Relaxed point defects in W2SSe3 (R3m)

Each is one defect in a periodic cell, named by the atoms that it adds and removes. Nearby atoms may have rearranged, and its site needn't be the most stable one. Unless it was free, the lattice is the bulk crystal's, which may come from another functional.

One W vacancy (S8Se24W15, charge -3, atomic moments summing to 2.5 μB), relaxed in r2SCAN+rVV10:
47
Lattice="-6.5364 -3.7738 6.5131 0 7.5475 6.5131 -6.5364 3.7738 -6.5131" pbc="T T T"
S -6.539 3.741 -4.965
Se -8.157 2.837 -1.668
Se -4.873 2.858 -1.655
Se -6.565 5.668 -1.694
W -3.228 1.842 -0.03
W -9.8 1.889 -0.004
W -6.52 1.856 -0.004
W -8.197 4.749 0
W -4.905 4.801 -0.01
W -6.549 7.549 -0.014
S -6.526 0.002 1.54
S -3.326 5.7 1.539
Se -11.463 2.838 1.644
Se -4.856 2.853 1.632
Se -1.605 2.861 1.582
S -9.763 5.68 1.568
Se -9.797 -0.005 1.668
Se -3.258 -0.009 1.668
Se -8.155 2.829 1.668
Se -6.555 5.677 1.682
Se -8.168 8.496 1.665
Se -4.924 8.507 1.671
Se -8.145 -0.987 4.823
Se -11.447 4.727 4.831
Se -4.889 4.711 4.838
Se -1.646 4.717 4.826
Se -9.794 7.537 4.844
Se -3.266 7.512 4.815
Se -4.928 -0.917 4.873
Se -6.571 1.833 4.937
Se -8.169 4.674 4.869
S -9.859 1.913 4.974
S -3.246 1.901 4.958
S -6.533 7.545 4.969
W -6.55 -1.991 6.502
W -4.814 1.016 6.533
W -9.857 3.735 6.518
W -3.254 3.739 6.514
W -6.487 3.762 6.527
W -11.48 6.619 6.505
W -8.129 6.61 6.516
W -4.919 6.619 6.506
W -1.601 6.615 6.499
Se -6.475 1.899 8.22
Se -8.172 4.678 8.168
Se -4.881 4.73 8.193
S -6.535 3.736 11.456

One interstitial S atom (S9Se24W16, charge -1, atomic moments summing to 0.8 μB), loosely relaxed in r2SCAN+rVV10:
49
Lattice="-6.5364 -3.7738 6.5131 0 7.5475 6.5131 -6.5364 3.7738 -6.5131" pbc="T T T"
S -6.508 3.809 -4.977
Se -4.927 2.826 -1.762
Se -8.196 2.879 -1.694
Se -6.598 5.683 -1.662
W -6.574 1.831 -0.103
W -3.276 1.882 -0.091
W -4.864 4.755 -0.097
W -9.805 1.895 -0.024
W -8.192 4.716 0.078
W -6.506 7.549 0.059
S -3.27 5.709 1.401
S -6.559 0.032 1.519
Se -4.925 2.831 1.541
Se -1.634 2.842 1.548
Se -9.798 -0.002 1.635
Se -3.271 0.064 1.685
Se -11.455 2.783 1.675
Se -8.147 2.777 1.668
S -9.801 5.601 1.665
Se -6.466 5.63 1.686
Se -4.845 8.498 1.661
Se -8.122 8.522 1.766
S -3.265 3.76 3.158
Se -8.148 -0.948 4.764
Se -4.884 -0.898 4.826
Se -6.472 1.903 4.844
Se -11.48 4.733 4.81
Se -8.127 4.728 4.802
Se -9.807 7.543 4.824
Se -3.261 7.48 4.829
S -9.806 1.919 4.859
S -6.515 7.499 4.933
Se -4.871 4.694 4.975
Se -1.643 4.704 4.988
S -3.264 1.877 5.142
W -6.5 -1.937 6.433
W -8.209 0.989 6.416
W -9.801 3.777 6.416
W -11.473 6.619 6.493
W -8.132 6.615 6.481
W -4.877 0.945 6.591
W -6.557 3.77 6.557
W -4.931 6.645 6.553
W -1.596 6.647 6.571
W -3.258 3.724 6.679
Se -6.602 1.861 8.196
Se -8.214 4.723 8.165
Se -4.943 4.747 8.263
S -6.556 3.733 11.463

One interstitial Se atom (S8Se25W16, charge -2, atomic moments summing to 1.6 μB), loosely relaxed in r2SCAN+rVV10:
49
Lattice="-6.5364 -3.7738 6.5131 0 7.5475 6.5131 -6.5364 3.7738 -6.5131" pbc="T T T"
S -6.493 3.83 -4.932
Se -4.945 2.826 -1.794
Se -8.212 2.893 -1.711
Se -6.614 5.704 -1.667
W -6.6 1.808 -0.141
W -3.294 1.873 -0.127
W -4.873 4.759 -0.123
W -9.807 1.905 -0.026
W -8.191 4.71 0.091
W -6.48 7.558 0.088
S -3.275 5.717 1.365
S -6.566 0.044 1.533
Se -4.975 2.803 1.481
Se -1.631 2.838 1.497
Se -9.789 -0.011 1.616
Se -3.282 0.077 1.677
Se -11.454 2.78 1.684
Se -8.142 2.765 1.662
S -9.8 5.589 1.691
Se -6.451 5.617 1.702
Se -4.825 8.494 1.684
Se -8.113 8.522 1.798
Se -3.237 3.742 3.187
Se -8.14 -0.951 4.752
Se -4.887 -0.89 4.823
S -9.812 1.925 4.832
Se -6.458 1.911 4.828
Se -11.486 4.736 4.809
Se -8.123 4.72 4.79
Se -9.816 7.533 4.845
Se -3.249 7.457 4.839
S -6.517 7.497 4.886
Se -4.878 4.705 5.007
Se -1.599 4.739 5.054
S -3.265 1.856 5.182
W -6.486 -1.948 6.431
W -8.207 1.006 6.387
W -9.802 3.781 6.4
W -11.511 6.617 6.509
W -8.092 6.611 6.472
W -4.882 0.941 6.607
W -6.567 3.767 6.561
W -4.971 6.661 6.551
W -1.546 6.672 6.608
W -3.248 3.706 6.709
Se -6.62 1.856 8.208
Se -8.217 4.72 8.165
Se -4.946 4.75 8.268
S -6.553 3.743 11.447

One interstitial Se atom (S8Se25W16, charge -1, atomic moments summing to 0.8 μB), loosely relaxed in r2SCAN+rVV10:
49
Lattice="-6.5364 -3.7738 6.5131 0 7.5475 6.5131 -6.5364 3.7738 -6.5131" pbc="T T T"
S -6.492 3.826 -4.97
Se -4.938 2.816 -1.786
Se -8.2 2.888 -1.707
Se -6.612 5.696 -1.673
W -6.59 1.821 -0.116
W -3.265 1.868 -0.135
W -4.865 4.755 -0.131
W -9.802 1.9 -0.034
W -8.193 4.721 0.082
W -6.499 7.543 0.071
S -3.266 5.677 1.373
S -6.578 0.053 1.544
Se -4.932 2.811 1.485
Se -1.6 2.812 1.485
Se -9.803 0.004 1.633
Se -3.266 0.096 1.693
Se -11.455 2.776 1.659
Se -8.15 2.776 1.66
S -9.803 5.6 1.679
Se -6.45 5.613 1.685
Se -4.841 8.493 1.669
Se -8.114 8.528 1.783
Se -3.272 3.761 3.207
Se -8.131 -0.956 4.726
Se -4.87 -0.886 4.806
S -9.803 1.922 4.832
Se -6.457 1.923 4.838
Se -11.478 4.725 4.817
Se -8.128 4.725 4.817
Se -9.804 7.535 4.831
Se -3.267 7.456 4.843
S -6.522 7.493 4.933
Se -4.914 4.735 5.036
Se -1.62 4.734 5.034
S -3.266 1.888 5.165
W -6.479 -1.953 6.396
W -8.202 0.982 6.381
W -9.802 3.766 6.414
W -11.478 6.616 6.496
W -8.127 6.616 6.496
W -4.876 0.947 6.594
W -6.57 3.769 6.585
W -4.957 6.667 6.593
W -1.576 6.667 6.591
W -3.266 3.73 6.706
Se -6.618 1.839 8.198
Se -8.228 4.719 8.182
Se -4.956 4.753 8.297
S -6.549 3.719 11.445

One interstitial W atom (S8Se24W17, charge +4), loosely relaxed in r2SCAN+rVV10:
49
Lattice="-6.5364 -3.7738 6.5131 0 7.5475 6.5131 -6.5364 3.7738 -6.5131" pbc="T T T"
S -6.486 3.854 -4.959
W -4.862 4.685 -3.165
Se -8.179 2.826 -1.768
Se -4.909 2.715 -1.723
Se -6.609 5.704 -1.744
W -6.577 1.832 -0.073
W -9.782 1.919 -0.091
W -3.224 1.882 -0.058
W -8.232 4.716 -0.076
W -4.884 4.722 -0.103
W -6.537 7.594 -0.067
S -3.288 5.653 1.423
S -6.525 0.001 1.497
S -9.796 5.661 1.494
Se -9.754 0.033 1.618
Se -3.269 0.016 1.65
Se -11.436 2.848 1.612
Se -8.161 2.845 1.617
Se -4.911 2.83 1.576
Se -1.639 2.859 1.619
Se -6.536 5.654 1.566
Se -4.882 8.47 1.61
Se -8.155 8.482 1.654
Se -8.15 -0.958 4.75
Se -4.909 -0.917 4.782
S -9.82 1.887 4.842
Se -6.521 1.891 4.774
Se -8.157 4.738 4.763
Se -4.879 4.723 4.807
Se -11.441 4.774 4.772
Se -1.656 4.769 4.805
Se -9.799 7.539 4.802
Se -3.233 7.504 4.814
S -3.295 1.912 4.913
S -6.534 7.501 4.926
W -6.546 -1.889 6.441
W -8.214 0.939 6.418
W -9.806 3.748 6.407
W -4.871 0.988 6.462
W -3.245 3.744 6.484
W -6.549 3.779 6.454
W -11.464 6.632 6.482
W -8.118 6.607 6.47
W -4.918 6.623 6.486
W -1.593 6.628 6.517
Se -6.568 1.891 8.111
Se -8.183 4.687 8.126
Se -4.904 4.707 8.144
S -6.539 3.775 11.471

One interstitial W atom (S8Se24W17, charge +2), relaxed in r2SCAN+rVV10:
49
Lattice="-6.5364 -3.7738 6.5131 0 7.5475 6.5131 -6.5364 3.7738 -6.5131" pbc="T T T"
S -6.527 3.782 -4.927
Se -8.167 2.82 -1.656
Se -4.931 2.824 -1.664
Se -6.534 5.667 -1.673
W -6.559 1.842 0.028
W -9.805 1.894 0.022
W -3.268 1.857 -0.037
W -8.184 4.746 -0.001
W -4.895 4.738 -0.007
W -6.507 7.523 0.044
S -9.806 5.66 1.54
S -6.547 0.008 1.586
S -3.268 5.557 1.599
Se -9.805 0.017 1.72
Se -3.269 0.02 1.699
Se -11.43 2.843 1.69
Se -8.18 2.843 1.689
Se -4.884 2.826 1.661
Se -1.652 2.826 1.66
Se -6.543 5.64 1.704
Se -8.16 8.509 1.697
Se -4.905 8.49 1.738
W -3.268 3.728 3.47
Se -8.142 -0.951 4.849
Se -6.541 1.893 4.839
Se -3.269 7.528 4.835
Se -4.907 -0.954 4.856
Se -11.396 4.711 4.905
Se -8.216 4.711 4.904
Se -4.96 4.751 4.914
Se -1.577 4.753 4.915
Se -9.805 7.526 4.887
S -9.806 1.904 5.017
S -3.27 1.927 4.981
S -6.568 7.552 5.005
W -6.513 -1.932 6.54
W -8.178 0.964 6.505
W -4.89 0.971 6.511
W -4.933 6.664 6.542
W -1.604 6.664 6.542
W -9.804 3.729 6.598
W -6.568 3.749 6.555
W -3.267 3.763 6.56
W -11.466 6.62 6.57
W -8.143 6.619 6.57
Se -6.531 1.866 8.215
Se -4.914 4.734 8.208
Se -8.168 4.716 8.252
S -6.507 3.778 11.519

One interstitial W atom (S8Se24W17, charge +3, atomic moments summing to 2.7 μB), relaxed in r2SCAN+rVV10:
49
Lattice="-6.5364 -3.7738 6.5131 0 7.5475 6.5131 -6.5364 3.7738 -6.5131" pbc="T T T"
S -6.453 3.823 -4.982
W -4.877 4.74 -3.166
Se -8.174 2.829 -1.76
Se -4.911 2.678 -1.749
Se -6.676 5.733 -1.742
W -6.577 1.84 -0.059
W -9.783 1.902 -0.097
W -3.226 1.882 -0.056
W -8.237 4.707 -0.053
W -4.892 4.726 -0.118
W -6.519 7.593 -0.05
S -3.295 5.645 1.418
S -6.532 0.003 1.5
S -9.801 5.665 1.507
Se -9.788 0.006 1.587
Se -11.427 2.846 1.584
Se -8.168 2.829 1.624
Se -4.909 2.848 1.572
Se -1.633 2.852 1.617
Se -6.526 5.648 1.575
Se -4.882 8.482 1.623
Se -3.27 0.022 1.651
Se -8.159 8.484 1.653
Se -8.147 -0.961 4.754
Se -4.908 -0.915 4.784
Se -6.517 1.893 4.772
Se -11.444 4.747 4.756
Se -8.158 4.731 4.775
Se -4.879 4.728 4.808
Se -1.653 4.766 4.824
Se -9.788 7.532 4.782
Se -3.234 7.508 4.819
S -9.779 1.905 4.869
S -3.292 1.91 4.922
S -6.53 7.516 4.923
W -6.54 -1.903 6.44
W -8.192 0.936 6.427
W -9.827 3.764 6.427
W -11.457 6.613 6.444
W -4.872 1.002 6.464
W -3.259 3.744 6.49
W -6.536 3.774 6.455
W -8.111 6.608 6.46
W -4.922 6.63 6.486
W -1.594 6.633 6.518
Se -6.564 1.894 8.123
Se -8.178 4.694 8.12
Se -4.907 4.718 8.151
S -6.543 3.77 11.457

One interstitial W atom (S8Se24W17, charge +1, atomic moments summing to 0.9 μB), relaxed in r2SCAN+rVV10:
49
Lattice="-6.5364 -3.7738 6.5131 0 7.5475 6.5131 -6.5364 3.7738 -6.5131" pbc="T T T"
S -6.532 3.783 -4.919
Se -4.936 2.82 -1.673
Se -6.547 5.673 -1.681
Se -8.167 2.825 -1.645
W -3.268 1.849 -0.053
W -6.556 1.843 0.036
W -9.805 1.895 0.031
W -4.898 4.74 -0.023
W -8.177 4.752 0.009
W -6.511 7.516 0.049
S -9.806 5.678 1.535
S -6.541 0.01 1.595
Se -4.863 2.837 1.645
Se -1.673 2.837 1.643
S -3.267 5.533 1.589
Se -9.805 0.016 1.728
Se -3.269 0.032 1.712
Se -11.433 2.845 1.697
Se -8.177 2.846 1.697
Se -6.533 5.634 1.708
Se -8.177 8.497 1.69
Se -4.909 8.484 1.745
W -3.268 3.731 3.469
Se -8.138 -0.954 4.839
Se -6.527 1.899 4.831
Se -3.27 7.51 4.828
Se -4.907 -0.95 4.867
Se -11.397 4.71 4.915
Se -8.214 4.71 4.914
Se -4.989 4.769 4.882
Se -1.549 4.77 4.881
Se -9.805 7.525 4.901
S -9.806 1.91 5.007
S -3.27 1.913 4.971
S -6.562 7.548 5.017
W -6.515 -1.931 6.549
W -8.175 0.967 6.489
W -4.897 0.977 6.521
W -3.267 3.763 6.531
W -9.804 3.725 6.605
W -6.564 3.741 6.561
W -11.469 6.618 6.58
W -8.14 6.618 6.58
W -4.92 6.667 6.556
W -1.617 6.666 6.556
Se -6.541 1.86 8.22
Se -4.897 4.723 8.201
Se -8.165 4.71 8.259
S -6.513 3.774 11.531

S in place of one W atom (S9Se24W15, charge +2), loosely relaxed in r2SCAN+rVV10:
48
Lattice="-6.5364 -3.7738 6.5131 0 7.5475 6.5131 -6.5364 3.7738 -6.5131" pbc="T T T"
S -6.517 3.77 -4.966
Se -4.915 2.83 -1.666
Se -8.172 2.871 -1.658
Se -6.561 5.663 -1.653
W -9.819 1.894 -0.015
W -6.544 1.856 0.002
W -3.275 1.88 0.008
W -4.873 4.736 -0.004
W -8.217 4.761 0.034
W -6.525 7.556 0.016
S -6.542 0.005 1.523
S -3.261 5.67 1.524
S -9.837 5.657 1.582
Se -9.83 0.019 1.67
Se -3.236 0.025 1.73
Se -11.453 2.769 1.696
Se -8.181 2.832 1.674
Se -4.91 2.843 1.676
Se -1.64 2.836 1.672
Se -6.514 5.664 1.687
Se -4.85 8.489 1.666
Se -8.067 8.518 1.754
Se -8.258 4.84 4.735
Se -8.189 -0.997 4.819
Se -4.927 -0.994 4.812
Se -6.493 1.698 4.753
Se -11.463 4.718 4.82
Se -9.857 7.577 4.796
Se -3.222 7.553 4.84
S -9.846 1.871 4.916
Se -1.653 4.728 4.865
S -3.3 1.949 5.049
S -6.509 7.558 4.975
Se -4.951 4.749 5.09
S -7.242 3.323 6.296
W -6.547 -1.925 6.513
W -8.241 0.906 6.468
W -4.847 0.862 6.523
W -9.825 3.735 6.458
W -11.463 6.62 6.505
W -1.598 6.609 6.548
W -8.186 6.701 6.473
W -4.864 6.697 6.529
W -3.192 3.826 6.653
Se -6.51 1.804 8.121
Se -8.094 4.814 8.085
Se -4.789 4.767 8.26
S -6.558 3.758 11.496

S in place of one W atom (S9Se24W15, charge +4), relaxed in r2SCAN+rVV10:
48
Lattice="-6.5364 -3.7738 6.5131 0 7.5475 6.5131 -6.5364 3.7738 -6.5131" pbc="T T T"
S -6.55 3.768 -4.98
Se -8.17 2.845 -1.671
Se -4.908 2.841 -1.667
Se -6.523 5.651 -1.665
W -9.82 1.894 -0.009
W -6.551 1.867 0.007
W -3.269 1.875 0
W -8.205 4.737 0.005
W -4.857 4.735 0
W -6.532 7.553 0.002
S -6.543 0.034 1.546
S -9.798 5.656 1.546
S -3.282 5.657 1.57
Se -9.863 0.035 1.695
Se -11.457 2.773 1.692
Se -8.183 2.84 1.679
Se -4.899 2.847 1.678
Se -1.647 2.821 1.686
Se -6.514 5.655 1.674
Se -4.893 8.489 1.687
Se -3.21 0.038 1.751
Se -8.1 8.51 1.752
Se -8.185 -0.962 4.823
Se -4.928 -1.012 4.803
Se -6.484 1.746 4.829
Se -11.434 4.716 4.829
Se -1.577 4.741 4.778
Se -8.217 4.852 4.836
Se -9.878 7.578 4.805
Se -3.216 7.565 4.779
S -9.823 1.884 4.939
S -3.254 1.892 4.967
S -6.531 7.582 4.976
Se -4.947 4.699 5.3
W -6.555 -1.913 6.513
W -8.251 0.909 6.506
W -4.825 0.855 6.501
S -7.327 3.295 6.486
W -9.846 3.734 6.511
W -2.999 3.731 6.523
W -11.473 6.617 6.514
W -1.634 6.591 6.523
W -8.215 6.722 6.503
W -4.825 6.868 6.528
Se -4.936 4.706 7.771
Se -6.476 1.762 8.162
Se -8.195 4.85 8.165
S -6.557 3.763 11.501

S in place of one W atom (S9Se24W15, charge -6), loosely relaxed in r2SCAN+rVV10:
48
Lattice="-6.5364 -3.7738 6.5131 0 7.5475 6.5131 -6.5364 3.7738 -6.5131" pbc="T T T"
S -6.537 3.764 -4.945
Se -4.927 2.825 -1.655
Se -8.174 2.856 -1.663
Se -6.515 5.625 -1.62
W -6.559 1.811 0.001
W -9.85 1.911 -0.005
W -3.243 1.867 0
W -8.308 4.777 0.004
W -4.699 4.771 0
W -6.525 7.55 -0.003
S -6.516 0.018 1.571
Se -6.509 5.632 1.627
S -9.789 5.71 1.634
Se -4.788 8.463 1.572
Se -3.256 -0.003 1.681
Se -9.855 0.076 1.705
Se -11.486 2.835 1.679
Se -4.924 2.829 1.66
Se -1.621 2.759 1.704
Se -8.178 2.852 1.667
S -3.257 5.602 1.75
Se -8.153 8.489 1.663
Se -8.16 -1.006 4.811
Se -4.952 -0.932 4.828
S -9.796 1.83 4.759
Se -8.23 4.893 4.828
Se -3.257 7.54 4.835
Se -9.852 7.627 4.79
Se -6.558 1.783 4.904
S -3.259 1.94 4.89
Se -11.328 4.688 4.928
Se -4.889 4.737 4.883
Se -1.629 4.713 4.858
S -6.512 7.566 4.938
W -6.551 -1.973 6.506
W -8.453 0.837 6.516
W -4.706 0.963 6.52
W -9.686 3.432 6.509
S -7.254 3.461 6.506
W -3.249 3.704 6.521
W -1.58 6.63 6.513
W -11.463 6.712 6.503
W -4.921 6.677 6.515
W -8.183 6.864 6.508
Se -6.555 1.78 8.14
Se -4.884 4.748 8.17
Se -8.242 4.898 8.198
S -6.544 3.761 11.446

S in place of one W atom (S9Se24W15, charge +3, atomic moments summing to 0.7 μB), loosely relaxed in r2SCAN+rVV10:
48
Lattice="-6.5364 -3.7738 6.5131 0 7.5475 6.5131 -6.5364 3.7738 -6.5131" pbc="T T T"
S -6.53 3.775 -4.969
Se -4.918 2.825 -1.666
Se -8.163 2.851 -1.667
Se -6.547 5.659 -1.659
W -9.815 1.892 -0.017
W -6.547 1.851 0.009
W -3.277 1.874 0.006
W -8.218 4.749 0.01
W -4.865 4.734 -0.007
W -6.543 7.557 0.013
S -6.548 0.006 1.544
S -9.826 5.668 1.549
S -3.268 5.663 1.539
Se -9.849 0.028 1.684
Se -11.455 2.779 1.681
Se -8.186 2.838 1.671
Se -4.908 2.844 1.675
Se -1.643 2.843 1.671
Se -6.522 5.654 1.675
Se -4.871 8.485 1.671
Se -3.208 0.049 1.755
Se -8.093 8.511 1.764
Se -8.197 -0.985 4.817
Se -4.928 -1.004 4.804
Se -6.498 1.715 4.763
Se -11.459 4.716 4.829
Se -1.614 4.743 4.827
Se -8.254 4.852 4.759
Se -3.235 7.536 4.83
Se -9.868 7.573 4.8
S -9.839 1.874 4.918
S -3.28 1.933 4.996
S -6.508 7.54 5.001
Se -4.937 4.704 5.158
S -7.261 3.329 6.337
W -6.556 -1.918 6.509
W -8.248 0.916 6.474
W -4.835 0.866 6.495
W -9.829 3.73 6.478
W -11.469 6.621 6.51
W -1.613 6.601 6.546
W -8.209 6.704 6.491
W -3.122 3.795 6.575
W -4.835 6.73 6.574
Se -6.476 1.814 8.113
Se -8.142 4.818 8.113
Se -4.791 4.797 8.197
S -6.563 3.758 11.5

Se in place of one W atom (S8Se25W15, charge +4), relaxed in r2SCAN+rVV10:
48
Lattice="-6.5364 -3.7738 6.5131 0 7.5475 6.5131 -6.5364 3.7738 -6.5131" pbc="T T T"
S -6.537 3.773 -4.984
Se -8.144 2.826 -1.688
Se -4.93 2.822 -1.693
Se -6.537 5.649 -1.715
W -9.792 1.895 -0.024
W -6.535 1.858 0.018
W -3.284 1.896 -0.025
W -8.188 4.738 -0.03
W -4.88 4.733 -0.034
W -6.544 7.543 -0.031
S -9.82 5.648 1.495
S -3.25 5.652 1.483
S -6.537 0.058 1.623
Se -9.85 0.055 1.7
Se -3.224 0.057 1.7
Se -11.452 2.801 1.654
Se -1.62 2.811 1.65
Se -8.177 2.855 1.669
Se -4.895 2.855 1.67
Se -6.532 5.64 1.658
Se -8.117 8.509 1.706
Se -4.957 8.506 1.696
Se -8.184 -1.023 4.779
Se -4.893 -1.015 4.78
Se -6.538 1.74 4.801
Se -11.477 4.742 4.797
Se -1.607 4.742 4.794
S -9.815 1.904 4.934
S -3.261 1.901 4.943
Se -8.246 4.686 4.917
Se -4.827 4.675 4.921
Se -9.772 7.517 4.852
Se -3.304 7.514 4.853
S -6.537 7.539 5.001
W -8.235 0.851 6.421
W -4.834 0.851 6.437
W -6.537 -1.946 6.489
W -9.931 3.758 6.5
W -3.133 3.752 6.511
W -11.473 6.62 6.508
W -1.602 6.616 6.51
W -8.15 6.697 6.583
W -4.925 6.698 6.583
Se -6.535 4.502 6.834
Se -6.532 1.835 7.954
Se -8.43 4.798 8.336
Se -4.645 4.8 8.339
S -6.539 3.757 11.471

Se in place of one W atom (S8Se25W15, charge -2), loosely relaxed in r2SCAN+rVV10:
48
Lattice="-6.5364 -3.7738 6.5131 0 7.5475 6.5131 -6.5364 3.7738 -6.5131" pbc="T T T"
S -6.537 3.768 -4.966
Se -8.162 2.828 -1.667
Se -4.913 2.828 -1.668
Se -6.537 5.655 -1.663
W -6.536 1.841 0.004
W -9.821 1.886 -0.005
W -3.252 1.886 -0.006
W -8.203 4.726 0.005
W -4.871 4.726 0.005
W -6.536 7.586 -0.005
S -6.536 -0.019 1.538
S -9.804 5.641 1.534
S -3.271 5.64 1.535
Se -9.835 0.023 1.681
Se -3.238 0.023 1.679
Se -11.451 2.817 1.682
Se -8.168 2.82 1.675
Se -4.905 2.82 1.675
Se -1.623 2.817 1.682
Se -6.537 5.661 1.67
Se -8.138 8.501 1.7
Se -4.935 8.501 1.701
Se -8.151 -0.949 4.832
Se -4.923 -0.95 4.832
Se -11.464 4.731 4.812
Se -8.331 4.747 4.786
Se -4.743 4.746 4.786
Se -1.608 4.73 4.81
Se -9.837 7.561 4.833
Se -3.237 7.561 4.832
Se -6.537 1.839 4.853
S -9.81 1.867 4.984
S -3.266 1.866 4.984
S -6.538 7.532 4.974
W -6.536 -1.931 6.514
W -8.217 0.926 6.516
W -4.856 0.925 6.516
W -9.924 3.726 6.516
W -3.147 3.726 6.515
Se -6.536 4.404 6.493
W -11.479 6.619 6.514
W -1.593 6.618 6.513
W -8.201 6.658 6.512
W -4.872 6.657 6.511
Se -6.536 1.841 8.173
Se -8.321 4.749 8.237
Se -4.751 4.749 8.236
S -6.537 3.768 11.478

Se in place of one W atom (S8Se25W15, charge -4), loosely relaxed in r2SCAN+rVV10:
48
Lattice="-6.5364 -3.7738 6.5131 0 7.5475 6.5131 -6.5364 3.7738 -6.5131" pbc="T T T"
S -6.537 3.757 -4.973
Se -8.163 2.817 -1.671
Se -4.911 2.817 -1.671
Se -6.537 5.656 -1.643
W -6.536 1.827 0.002
W -9.828 1.87 -0.009
W -3.245 1.872 -0.009
W -8.226 4.718 0.005
W -4.847 4.718 0.005
W -6.536 7.614 -0.004
S -6.537 -0.048 1.511
S -9.813 5.64 1.531
S -3.26 5.64 1.53
Se -9.848 0.024 1.717
Se -3.226 0.024 1.714
Se -11.452 2.807 1.682
Se -8.168 2.803 1.675
Se -4.905 2.803 1.675
Se -1.621 2.807 1.683
Se -6.536 5.661 1.656
Se -8.14 8.503 1.714
Se -4.935 8.504 1.715
Se -8.39 4.746 4.729
Se -4.685 4.747 4.727
Se -8.151 -0.954 4.828
Se -4.923 -0.954 4.83
Se -11.458 4.73 4.804
Se -1.616 4.728 4.803
Se -9.849 7.563 4.791
Se -3.227 7.563 4.792
Se -6.537 1.85 4.862
S -9.8 1.877 4.984
S -3.275 1.876 4.984
S -6.538 7.504 4.995
W -6.537 -1.94 6.513
W -8.212 0.921 6.514
W -4.86 0.922 6.515
W -9.931 3.733 6.523
W -3.142 3.732 6.522
Se -6.533 4.646 6.495
W -11.448 6.61 6.514
W -8.292 6.624 6.513
W -4.782 6.623 6.512
W -1.625 6.609 6.513
Se -6.536 1.847 8.168
Se -8.371 4.749 8.298
Se -4.701 4.75 8.302
S -6.538 3.756 11.484

Se in place of one W atom (S8Se25W15, charge +1, atomic moments summing to 0.9 μB), relaxed in r2SCAN+rVV10:
48
Lattice="-6.5364 -3.7738 6.5131 0 7.5475 6.5131 -6.5364 3.7738 -6.5131" pbc="T T T"
S -6.533 3.695 -4.958
Se -8.16 2.813 -1.668
Se -4.881 2.823 -1.655
Se -6.587 5.656 -1.722
W -6.524 1.83 -0.004
W -3.239 1.773 -0.027
W -9.81 1.864 -0.007
W -8.183 4.736 -0.004
W -5.004 4.769 -0.011
W -6.544 7.523 -0.012
S -6.534 -0.009 1.545
Se -1.616 2.715 1.621
Se -11.462 2.815 1.637
Se -4.865 2.821 1.626
S -9.748 5.661 1.564
S -3.456 5.708 1.573
Se -3.271 -0.058 1.688
Se -9.802 -0.013 1.674
Se -8.161 2.809 1.661
Se -6.58 5.665 1.705
Se -8.172 8.469 1.668
Se -4.935 8.499 1.685
Se -6.372 1.9 4.805
Se -11.461 4.726 4.821
Se -8.178 4.714 4.834
Se -4.877 4.721 4.829
Se -1.645 4.699 4.832
Se -9.801 7.527 4.838
Se -3.275 7.465 4.813
Se -8.158 -1.071 4.851
Se -4.931 -0.953 4.868
S -9.978 1.931 4.939
S -3.215 1.885 4.945
S -6.536 7.534 4.967
W -6.556 -2.043 6.51
W -4.751 0.987 6.512
Se -8.186 1.609 6.528
W -3.261 3.72 6.51
W -9.863 3.796 6.512
W -6.493 3.813 6.509
W -11.468 6.596 6.511
W -8.135 6.615 6.514
W -4.932 6.601 6.512
W -1.609 6.589 6.51
Se -6.363 1.921 8.229
Se -8.174 4.714 8.192
Se -4.878 4.725 8.196
S -6.537 3.697 11.464

Se in place of one W atom (S8Se25W15, charge +3, atomic moments summing to 0.7 μB), loosely relaxed in r2SCAN+rVV10:
48
Lattice="-6.5364 -3.7738 6.5131 0 7.5475 6.5131 -6.5364 3.7738 -6.5131" pbc="T T T"
S -6.537 3.784 -4.984
Se -8.15 2.825 -1.688
Se -4.923 2.825 -1.689
Se -6.538 5.648 -1.696
W -9.798 1.897 -0.02
W -6.536 1.855 0.01
W -3.274 1.899 -0.02
W -8.198 4.728 -0.022
W -4.875 4.728 -0.023
W -6.537 7.547 -0.019
S -9.826 5.653 1.493
S -3.247 5.654 1.489
S -6.536 0.054 1.61
Se -9.846 0.052 1.689
Se -3.227 0.053 1.688
Se -11.448 2.799 1.668
Se -8.176 2.847 1.669
Se -4.896 2.848 1.669
Se -1.625 2.801 1.668
Se -6.536 5.644 1.657
Se -8.116 8.506 1.706
Se -4.957 8.506 1.704
Se -8.175 -1.015 4.773
Se -4.898 -1.015 4.773
Se -6.536 1.734 4.807
Se -11.483 4.738 4.797
Se -1.594 4.737 4.797
Se -9.787 7.525 4.85
Se -8.273 4.696 4.899
Se -4.801 4.693 4.901
Se -3.287 7.525 4.851
S -9.807 1.896 4.958
S -3.266 1.897 4.96
S -6.537 7.537 4.993
W -8.22 0.833 6.45
W -6.536 -1.923 6.487
W -4.851 0.833 6.451
W -9.94 3.776 6.502
W -3.134 3.774 6.507
W -11.482 6.613 6.51
W -1.592 6.613 6.511
W -8.154 6.69 6.569
W -4.919 6.69 6.569
Se -6.537 4.494 6.793
Se -6.535 1.84 7.969
Se -8.421 4.794 8.321
Se -4.657 4.795 8.322
S -6.538 3.766 11.472
